Relaxed structures from a DFT study of CCHC(CC)CHCHCC adsorbed on Ru(0001)

They can include metastable forms and reference structures, such as a clean host or a free molecule. Learned potentials proposed many of the starting structures, and made any amorphous part.

A slab (C9H3Ru64), relaxed in rev-vdW-DF2 with the first 32 atoms held:
76
Lattice="10.8425 0 0 -5.4212 9.3898 0 0 0 25" pbc="T T F"
Ru 0 1.565 6
Ru 2.711 1.565 6
Ru 5.421 1.565 6
Ru 8.132 1.565 6
Ru -1.355 3.912 6
Ru 1.355 3.912 6
Ru 4.066 3.912 6
Ru 6.777 3.912 6
Ru -2.711 6.26 6
Ru 0 6.26 6
Ru 2.711 6.26 6
Ru 5.421 6.26 6
Ru -4.066 8.607 6
Ru -1.355 8.607 6
Ru 1.355 8.607 6
Ru 4.066 8.607 6
Ru 1.355 0.783 8.138
Ru 4.066 0.783 8.138
Ru 6.777 0.783 8.138
Ru 9.487 0.783 8.138
Ru 0 3.13 8.138
Ru 2.711 3.13 8.138
Ru 5.421 3.13 8.138
Ru 8.132 3.13 8.138
Ru -1.355 5.477 8.138
Ru 1.355 5.477 8.138
Ru 4.066 5.477 8.138
Ru 6.777 5.477 8.138
Ru -2.711 7.825 8.138
Ru 0 7.825 8.138
Ru 2.711 7.825 8.138
Ru 5.421 7.825 8.138
Ru 5.429 1.56 10.244
Ru 1.354 3.927 10.234
Ru 5.43 6.268 10.233
Ru 1.356 8.586 10.237
Ru 4.065 8.579 10.237
Ru -0.001 1.562 10.28
Ru 2.717 1.565 10.276
Ru 8.133 1.553 10.285
Ru -1.351 3.907 10.287
Ru 4.073 3.906 10.298
Ru 6.769 3.916 10.292
Ru 0.002 6.244 10.273
Ru -2.692 6.268 10.251
Ru 2.705 6.265 10.27
Ru -4.074 8.602 10.267
Ru -1.347 8.624 10.27
Ru 1.385 0.744 12.337
Ru 2.617 3.132 12.329
Ru -1.376 5.535 12.33
Ru 1.344 5.491 12.325
Ru -0.006 7.793 12.317
Ru -2.665 7.864 12.321
Ru 2.659 7.869 12.313
Ru 6.819 0.744 12.38
Ru 4.008 0.771 12.421
Ru 9.533 0.758 12.412
Ru 0.017 3.088 12.419
Ru 3.938 5.423 12.379
Ru 6.847 5.48 12.358
Ru 5.409 7.917 12.415
Ru 8.136 3.205 12.51
Ru 5.399 3.269 12.461
C 5.365 6.306 13.541
C 5.305 1.546 13.677
C 9.549 2.238 13.733
C 6.584 1.902 14.03
C 5.501 4.981 14.001
C 8.768 2.9 14.721
C 7.349 2.783 14.845
H -1.598 3.66 15.352
C 5.721 4.588 15.386
C 6.613 3.655 15.779
H 5.205 5.187 16.145
H 6.848 3.546 16.842

A slab (C9H3Ru64), relaxed in rev-vdW-DF2 with the first 32 atoms held:
76
Lattice="10.8425 0 0 -5.4212 9.3898 0 0 0 25" pbc="T T F"
Ru 0 1.565 6
Ru 2.711 1.565 6
Ru 5.421 1.565 6
Ru 8.132 1.565 6
Ru -1.355 3.912 6
Ru 1.355 3.912 6
Ru 4.066 3.912 6
Ru 6.777 3.912 6
Ru -2.711 6.26 6
Ru 0 6.26 6
Ru 2.711 6.26 6
Ru 5.421 6.26 6
Ru -4.066 8.607 6
Ru -1.355 8.607 6
Ru 1.355 8.607 6
Ru 4.066 8.607 6
Ru 1.355 0.783 8.138
Ru 4.066 0.783 8.138
Ru 6.777 0.783 8.138
Ru 9.487 0.783 8.138
Ru 0 3.13 8.138
Ru 2.711 3.13 8.138
Ru 5.421 3.13 8.138
Ru 8.132 3.13 8.138
Ru -1.355 5.477 8.138
Ru 1.355 5.477 8.138
Ru 4.066 5.477 8.138
Ru 6.777 5.477 8.138
Ru -2.711 7.825 8.138
Ru 0 7.825 8.138
Ru 2.711 7.825 8.138
Ru 5.421 7.825 8.138
Ru 2.716 1.53 10.243
Ru 5.429 1.547 10.241
Ru 1.348 3.913 10.245
Ru 6.781 3.907 10.242
Ru 5.404 6.266 10.248
Ru 0 1.576 10.271
Ru 8.126 1.557 10.265
Ru -1.339 3.905 10.291
Ru 4.056 3.915 10.268
Ru 0.008 6.244 10.256
Ru -2.707 6.26 10.274
Ru 2.72 6.25 10.284
Ru -4.069 8.597 10.276
Ru -1.344 8.602 10.274
Ru 1.347 8.599 10.275
Ru 4.072 8.605 10.274
Ru 1.369 0.747 12.321
Ru 9.476 0.815 12.329
Ru 2.718 3.114 12.328
Ru 6.765 5.515 12.317
Ru -0.008 7.766 12.323
Ru 5.419 7.841 12.319
Ru -2.71 7.879 12.334
Ru 2.7 7.871 12.334
Ru 4.012 0.726 12.388
Ru 6.851 0.728 12.407
Ru -0.016 3.094 12.441
Ru 8.158 3.098 12.423
Ru 5.378 3.165 12.371
Ru -1.409 5.506 12.424
Ru 1.335 5.549 12.371
Ru 4.088 5.525 12.548
C 5.476 1.467 13.615
C 1.295 3.935 13.696
C -2.642 4.817 13.821
C 7.1 4.054 14.004
C 2.578 4.295 14.024
C 5.113 2.534 14.492
C 5.739 3.837 14.458
C 4.911 5.045 14.698
C 3.487 5.14 14.723
H 4.153 2.477 15.014
H 5.439 5.882 15.166
H 3.058 5.97 15.294

A slab (C9H3Ru64), relaxed in rev-vdW-DF2 with the first 32 atoms held:
76
Lattice="10.8425 0 0 -5.4212 9.3898 0 0 0 25" pbc="T T F"
Ru 0 1.565 6
Ru 2.711 1.565 6
Ru 5.421 1.565 6
Ru 8.132 1.565 6
Ru -1.355 3.912 6
Ru 1.355 3.912 6
Ru 4.066 3.912 6
Ru 6.777 3.912 6
Ru -2.711 6.26 6
Ru 0 6.26 6
Ru 2.711 6.26 6
Ru 5.421 6.26 6
Ru -4.066 8.607 6
Ru -1.355 8.607 6
Ru 1.355 8.607 6
Ru 4.066 8.607 6
Ru 1.355 0.783 8.138
Ru 4.066 0.783 8.138
Ru 6.777 0.783 8.138
Ru 9.487 0.783 8.138
Ru 0 3.13 8.138
Ru 2.711 3.13 8.138
Ru 5.421 3.13 8.138
Ru 8.132 3.13 8.138
Ru -1.355 5.477 8.138
Ru 1.355 5.477 8.138
Ru 4.066 5.477 8.138
Ru 6.777 5.477 8.138
Ru -2.711 7.825 8.138
Ru 0 7.825 8.138
Ru 2.711 7.825 8.138
Ru 5.421 7.825 8.138
Ru 5.409 1.581 10.21
Ru 8.124 1.571 10.25
Ru 2.722 6.246 10.237
Ru -2.698 6.265 10.234
Ru 1.362 8.573 10.244
Ru 2.724 1.546 10.284
Ru 0.015 1.574 10.258
Ru -1.369 3.905 10.296
Ru 1.354 3.92 10.277
Ru 4.063 3.91 10.264
Ru 6.784 3.909 10.306
Ru 0.015 6.255 10.265
Ru 5.409 6.271 10.27
Ru -4.052 8.607 10.274
Ru -1.361 8.621 10.288
Ru 4.059 8.613 10.28
Ru 1.383 0.763 12.334
Ru 0.044 3.119 12.332
Ru 2.679 3.153 12.32
Ru 1.367 5.513 12.327
Ru 4.085 5.479 12.322
Ru 0.016 7.797 12.313
Ru 5.421 7.835 12.327
Ru 6.817 0.719 12.363
Ru 9.529 0.832 12.394
Ru 5.379 3.214 12.39
Ru -1.248 5.413 12.371
Ru 6.696 5.475 12.365
Ru 2.707 7.832 12.416
Ru -2.705 7.907 12.437
Ru 4.041 0.77 12.454
Ru 8.139 3.205 12.623
C -2.688 6.293 13.566
C 5.38 1.613 13.688
C 2.743 9.337 13.711
C 6.652 2.116 13.922
C -2.658 4.965 14.037
C 8.677 0.933 14.585
C 7.914 2.197 14.643
H 9.451 0.737 15.335
C 8.182 4.51 15.415
C 8.112 3.194 15.708
H -2.603 5.266 16.203
H 8.182 2.84 16.741

A slab (C9H3Ru64), relaxed in rev-vdW-DF2 with the first 32 atoms held:
76
Lattice="10.8425 0 0 -5.4212 9.3898 0 0 0 25" pbc="T T F"
Ru 0 1.565 6
Ru 2.711 1.565 6
Ru 5.421 1.565 6
Ru 8.132 1.565 6
Ru -1.355 3.912 6
Ru 1.355 3.912 6
Ru 4.066 3.912 6
Ru 6.777 3.912 6
Ru -2.711 6.26 6
Ru 0 6.26 6
Ru 2.711 6.26 6
Ru 5.421 6.26 6
Ru -4.066 8.607 6
Ru -1.355 8.607 6
Ru 1.355 8.607 6
Ru 4.066 8.607 6
Ru 1.355 0.783 8.138
Ru 4.066 0.783 8.138
Ru 6.777 0.783 8.138
Ru 9.487 0.783 8.138
Ru 0 3.13 8.138
Ru 2.711 3.13 8.138
Ru 5.421 3.13 8.138
Ru 8.132 3.13 8.138
Ru -1.355 5.477 8.138
Ru 1.355 5.477 8.138
Ru 4.066 5.477 8.138
Ru 6.777 5.477 8.138
Ru -2.711 7.825 8.138
Ru 0 7.825 8.138
Ru 2.711 7.825 8.138
Ru 5.421 7.825 8.138
Ru 0.012 6.241 10.24
Ru -1.354 8.598 10.24
Ru 0.005 1.559 10.286
Ru 2.719 1.562 10.281
Ru 5.431 1.563 10.253
Ru 8.137 1.562 10.261
Ru -1.346 3.904 10.281
Ru 1.361 3.92 10.262
Ru 4.06 3.916 10.264
Ru 6.802 3.915 10.256
Ru -2.705 6.249 10.272
Ru 2.717 6.243 10.282
Ru 5.433 6.243 10.275
Ru -4.061 8.601 10.271
Ru 1.363 8.611 10.277
Ru 4.073 8.61 10.27
Ru 1.325 0.743 12.339
Ru 0.053 3.103 12.324
Ru 4.073 5.507 12.34
Ru 6.807 5.452 12.331
Ru -2.731 7.845 12.314
Ru -0.003 7.841 12.323
Ru 2.757 7.79 12.316
Ru 5.415 7.829 12.328
Ru 9.576 0.746 12.402
Ru 4.061 0.78 12.358
Ru 2.705 3.122 12.439
Ru 5.454 3.148 12.379
Ru 8.138 3.215 12.404
Ru -1.405 5.433 12.404
Ru 1.427 5.441 12.404
Ru 6.755 0.709 12.456
C 8.219 1.65 13.614
C 0.011 6.186 13.674
C 3.936 2.398 13.807
C 5.179 1.916 14.059
C -0.028 7.394 14.295
C 7.455 0.925 14.583
C 6.029 0.974 14.729
H 7.955 0.145 15.169
C -0.202 8.084 15.523
C 5.419 0.028 15.698
H -0.574 7.501 16.373
H 5.138 0.476 16.657

A slab (C9H3Ru64), relaxed in rev-vdW-DF2 with the first 32 atoms held:
76
Lattice="10.8425 0 0 -5.4212 9.3898 0 0 0 25" pbc="T T F"
Ru 0 1.565 6
Ru 2.711 1.565 6
Ru 5.421 1.565 6
Ru 8.132 1.565 6
Ru -1.355 3.912 6
Ru 1.355 3.912 6
Ru 4.066 3.912 6
Ru 6.777 3.912 6
Ru -2.711 6.26 6
Ru 0 6.26 6
Ru 2.711 6.26 6
Ru 5.421 6.26 6
Ru -4.066 8.607 6
Ru -1.355 8.607 6
Ru 1.355 8.607 6
Ru 4.066 8.607 6
Ru 1.355 0.783 8.138
Ru 4.066 0.783 8.138
Ru 6.777 0.783 8.138
Ru 9.487 0.783 8.138
Ru 0 3.13 8.138
Ru 2.711 3.13 8.138
Ru 5.421 3.13 8.138
Ru 8.132 3.13 8.138
Ru -1.355 5.477 8.138
Ru 1.355 5.477 8.138
Ru 4.066 5.477 8.138
Ru 6.777 5.477 8.138
Ru -2.711 7.825 8.138
Ru 0 7.825 8.138
Ru 2.711 7.825 8.138
Ru 5.421 7.825 8.138
Ru 5.394 1.553 10.217
Ru 4.07 3.903 10.248
Ru 5.436 6.252 10.238
Ru -0.001 1.551 10.267
Ru 2.705 1.565 10.282
Ru 8.138 1.558 10.29
Ru -1.34 3.911 10.261
Ru 1.348 3.907 10.302
Ru 6.778 3.904 10.254
Ru 2.722 6.222 10.281
Ru -2.694 6.263 10.263
Ru 0.005 6.271 10.266
Ru -4.065 8.618 10.268
Ru -1.334 8.609 10.265
Ru 1.351 8.608 10.261
Ru 4.09 8.61 10.291
Ru 1.331 0.771 12.333
Ru 4.051 0.787 12.328
Ru -0.028 3.063 12.335
Ru 2.735 3.139 12.331
Ru 5.426 3.086 12.308
Ru 8.158 3.199 12.322
Ru -2.676 7.876 12.313
Ru 6.746 0.915 12.365
Ru -1.405 5.442 12.405
Ru 1.386 5.419 12.418
Ru 4.035 5.447 12.384
Ru 6.87 5.422 12.374
Ru 2.797 7.725 12.37
Ru 5.449 7.888 12.397
Ru 9.408 0.771 12.479
Ru 0.032 7.922 12.493
C 5.631 6.199 13.617
C -0.115 6.267 13.631
C 2.441 9.362 13.692
C 1.596 8.271 14.012
C 4.483 6.73 14.124
C 0.784 6.092 14.719
C 1.707 7.15 14.91
H 0.753 5.228 15.387
C 4.078 6.965 15.486
C 2.793 7.096 15.882
H 4.878 6.942 16.234
H 2.548 7.117 16.948
